Relaxed surfaces of VNi4Ti5 (P4/m)

Miller indices refer to the conventional cell with roughly a = 6.6 Å, c = 3.1 Å. A slab's termination, or an adsorbate's site, needn't be the most stable one. Unless it was free, the lattice is the bulk crystal's, which may come from another functional.

A (211) slab (20 Ni, 25 Ti and 5 V atoms, net moment 9.4 μB), relaxed in r2SCAN:
50
Lattice="7.3955 0 0 -2.4813 8.7214 0 0 0 23.6878" pbc="T T F"
Ti 0.178 2.586 7.521
Ti 4.753 6.318 7.501
Ti -0.02 7.932 7.479
V 4.985 3.509 7.553
Ti 2.437 4.408 7.609
Ti 5.002 0.794 7.68
Ni -0.041 5.288 7.723
Ni 0.092 0.131 7.855
Ni 2.573 1.735 7.923
Ni 2.29 7.005 7.857
Ni -1.27 7.028 9.39
Ni 6.403 1.939 9.542
Ti -1.176 4.454 9.64
V 3.713 5.27 9.615
Ni 1.318 3.437 9.737
Ti 1.162 6.056 9.734
Ni 1.05 8.508 9.653
Ti 1.284 0.837 9.807
Ti 3.801 2.624 9.789
Ti 3.656 7.942 9.751
Ni 5.152 3.697 11.726
Ti 4.73 0.979 11.801
Ti -0.024 2.644 11.844
Ni 0.2 5.053 11.835
Ti 5.017 6.247 11.773
V 2.433 7.005 11.844
Ni 7.147 0.234 11.853
Ti 2.617 4.308 11.887
Ti -0.151 7.762 11.915
Ni 2.195 1.591 11.961
Ti 3.546 2.663 13.899
Ti 6.063 4.45 13.881
Ti 1.209 6.067 13.937
Ti 1.127 0.833 14.047
Ni 6.029 1.851 13.951
Ni 3.816 5.501 14.035
Ti 3.704 7.953 13.954
V 3.634 0.018 14.072
Ni 0.944 3.348 14.145
Ni -1.26 6.981 14.298
Ni 4.774 3.552 15.765
Ni -0.14 5.157 15.833
Ni 2.576 7.004 15.83
Ni 7.388 -0.001 15.964
Ti 2.345 4.493 16.008
Ti 4.911 0.879 16.078
V 2.362 1.779 16.135
Ti -0.227 2.702 16.167
Ti 4.886 6.077 16.209
Ti 0.113 7.691 16.187

A (130) slab (20 Ni, 25 Ti and 5 V atoms, net moment 5.4 μB), relaxed in r2SCAN:
50
Lattice="3.0291 0 0 0 21.3351 0 0 0 23.7742" pbc="T T F"
Ti 1.515 3.893 7.541
V 0 6.229 7.474
Ti 1.515 21.175 7.478
Ti 1.515 8.561 7.64
Ti 1.515 16.95 7.597
Ti 1.515 12.927 7.733
Ni 0 19.073 7.785
Ni 0 1.842 7.879
Ni 0 10.743 7.886
Ni 0 14.981 8.098
Ni 0 4.008 9.449
Ni 0 21.096 9.471
Ti 1.515 6.301 9.61
Ni 0 17.141 9.597
Ni 0 8.419 9.734
Ti 1.515 10.603 9.744
Ti 1.515 19.125 9.715
Ti 1.515 1.919 9.82
V 0 12.77 9.871
Ti 1.515 14.986 10.068
Ni 0 2.536 11.717
Ti 1.515 4.487 11.667
Ti 1.515 0.024 11.813
Ni 0 10.484 11.781
Ti 1.515 8.534 11.887
V 0 19.202 11.887
Ni 0 6.584 11.994
Ti 1.515 17.044 11.961
Ti 1.515 12.581 12.107
Ni 0 14.532 12.057
Ti 1.515 2.082 13.707
V 0 4.298 13.903
Ti 1.515 6.466 14.03
Ni 0 8.649 14.04
Ti 1.515 15.149 13.954
Ti 1.515 19.278 14.059
Ti 1.515 10.767 14.164
Ni 0 21.262 14.177
Ni 0 13.06 14.325
Ni 0 17.308 14.303
Ni 0 2.088 15.676
Ni 0 6.326 15.888
Ni 0 15.226 15.895
Ti 1.515 4.141 16.041
Ni 0 19.33 15.989
Ti 1.515 8.507 16.134
Ti 1.515 0.118 16.178
Ti 1.515 13.175 16.233
V 0 10.839 16.3
Ti 1.515 17.228 16.296

A (100) slab (16 Ni, 20 Ti and 4 V atoms, net moment 4.4 μB), relaxed in r2SCAN:
40
Lattice="3.0291 0 0 0 13.4935 0 0 0 28.1935" pbc="T T F"
Ti 1.515 9.854 7.491
Ni 0 1.435 8.183
Ni 0 8.233 8.425
Ti 1.515 12.912 8.447
Ti 1.515 6.159 8.734
Ni 0 10.986 8.985
Ni 0 4.18 9.533
Ti 1.515 2.12 9.911
Ti 1.515 8.864 10.286
V 0 0.001 10.566
V 0 6.763 10.804
Ti 1.515 11.411 11.177
Ti 1.515 4.669 11.397
Ni 0 2.614 11.939
Ni 0 9.362 12.362
Ti 1.515 0.567 12.739
Ti 1.515 7.383 12.928
Ni 0 12.041 13.058
Ni 0 5.091 13.324
Ti 1.515 3.175 14.064
Ti 1.515 10.319 14.13
Ni 0 8.403 14.869
Ni 0 1.452 15.135
Ti 1.515 6.111 15.265
Ti 1.515 12.927 15.454
Ni 0 4.132 15.831
Ni 0 10.879 16.255
Ti 1.515 8.824 16.796
Ti 1.515 2.082 17.016
V 0 6.73 17.389
V 0 -0.001 17.627
Ti 1.515 4.63 17.907
Ti 1.515 11.374 18.283
Ni 0 9.313 18.66
Ni 0 2.507 19.208
Ti 1.515 7.334 19.46
Ti 1.515 0.582 19.746
Ni 0 5.26 19.769
Ni 0 12.058 20.011
Ti 1.515 3.639 20.703

A (110) slab (12 Ni, 15 Ti and 3 V atoms, net moment 0.7 μB), relaxed in r2SCAN:
30
Lattice="3.0291 0 0 0 9.5413 0 0 0 28.0227" pbc="T T F"
Ni 0 0.849 7.549
Ti 1.515 5.967 7.54
Ti 1.515 2.833 8.161
Ni 0 7.578 8.662
V 0 4.753 9.205
Ti 1.515 9.507 9.188
Ni 0 1.887 9.937
Ti 1.515 6.639 10.371
Ti 1.515 3.656 11.141
Ni 0 8.898 11.118
Ti 1.515 1.114 12.106
Ni 0 5.413 12.143
Ti 1.515 7.66 12.899
Ni 0 2.884 13.353
V 0 0 14.011
Ti 1.515 4.771 14.011
Ni 0 6.657 14.669
Ti 1.515 1.881 15.124
Ni 0 4.128 15.88
Ti 1.515 8.427 15.917
Ni 0 0.643 16.905
Ti 1.515 5.885 16.881
Ti 1.515 2.903 17.652
Ni 0 7.654 18.085
Ti 1.515 0.034 18.835
V 0 4.788 18.818
Ni 0 1.964 19.36
Ti 1.515 6.708 19.862
Ti 1.515 3.575 20.483
Ni 0 8.693 20.474

A (120) slab (16 Ni, 20 Ti and 4 V atoms, net moment 2.6 μB), relaxed in r2SCAN with the first 16 atoms held:
40
Lattice="3.0291 0 0 0 15.0862 0 0 0 26.7651" pbc="T T F"
Ti 1.515 8.185 11.314
Ni 0 10.549 11.318
Ti 1.515 12.542 11.707
Ti 1.515 1.509 12.349
Ni 0 14.609 12.338
Ni 0 3.494 12.36
Ti 1.515 5.561 12.991
Ni 0 7.554 13.381
Ti 1.515 9.918 13.384
V 0 12.069 13.858
Ni 0 1.498 14.335
Ti 1.515 14.22 14.331
Ti 1.515 3.491 14.724
Ni 0 5.557 15.356
Ti 1.515 7.543 15.366
Ni 0 9.529 15.377
Ti 1.515 12.827 7.698
V 0 15.083 7.793
Ti 1.515 2.196 8.069
Ni 0 4.324 8.614
Ti 1.515 6.483 8.766
Ti 1.515 10.502 9.262
Ni 0 8.447 9.417
Ni 0 12.641 9.636
Ti 1.515 14.842 9.929
Ni 0 1.854 10.122
Ti 1.515 3.923 10.432
V 0 6.054 10.878
Ti 1.515 11.568 15.96
Ti 1.515 0.855 16.37
Ni 0 13.601 16.413
V 0 3.021 16.847
Ni 0 7.374 17.271
Ti 1.515 5.232 17.414
Ti 1.515 9.352 17.804
Ni 0 11.439 17.872
Ni 0 0.443 18.257
Ti 1.515 13.49 18.373
Ti 1.515 2.367 18.909
Ni 0 4.329 19.176

A (111) slab (20 Ni, 25 Ti and 5 V atoms, net moment 1.4 μB), relaxed in r2SCAN with the first 18 atoms held:
50
Lattice="7.3955 0 0 1.2407 7.2907 0 0 0 27.2208" pbc="T T F"
Ni 1.035 0.039 11.456
Ti 1.328 4.89 11.791
Ni 7.608 2.64 12.122
Ti 6.026 0.321 12.199
V 6.155 5.196 12.464
Ti 5.043 2.78 12.729
Ni 3.462 0.461 12.807
Ti 3.587 5.502 13.138
Ni 2.638 3.062 13.472
Ti 1.216 1.027 13.743
Ni 8.431 6.282 14.014
Ti 7.483 3.842 14.348
Ni 6.367 1.593 14.679
Ti 6.026 6.565 14.756
V 4.914 4.149 15.022
Ti 3.803 1.732 15.287
Ni 3.462 6.705 15.364
Ti 2.346 4.455 15.695
V 8.45 7.274 7.521
Ti 7.422 4.529 7.823
Ti 4.545 0.139 8.111
Ni 5.85 2.545 8.105
Ti 3.512 3.075 8.539
Ni 5.056 5.045 8.628
Ni 2.307 0.938 9.077
Ti 2.56 5.867 9.163
Ti 7.297 1.338 9.644
Ni 1.367 3.677 9.661
V 7.377 6.234 9.789
Ni 4.665 1.509 10.189
Ti 6.185 3.781 10.269
Ti 4.782 6.541 10.636
Ni 3.818 4.101 10.821
Ti 2.473 2.069 11.21
Ni 1.401 2.04 16.076
Ti 7.359 0.009 16.277
Ni 7.237 5.259 16.639
Ti 6.291 2.825 16.863
Ni 5.095 0.53 17.247
Ti 4.854 5.586 17.256
V 3.698 3.126 17.588
Ni 2.274 5.689 17.807
Ti 2.434 0.782 17.997
Ni 7.343 1.202 18.359
Ti 1.202 3.48 18.41
Ni 6.061 4.168 18.88
Ti 7.565 6.26 18.898
Ti 5.036 1.813 19.304
Ni 5.286 6.709 19.36
Ti 3.668 4.816 19.609
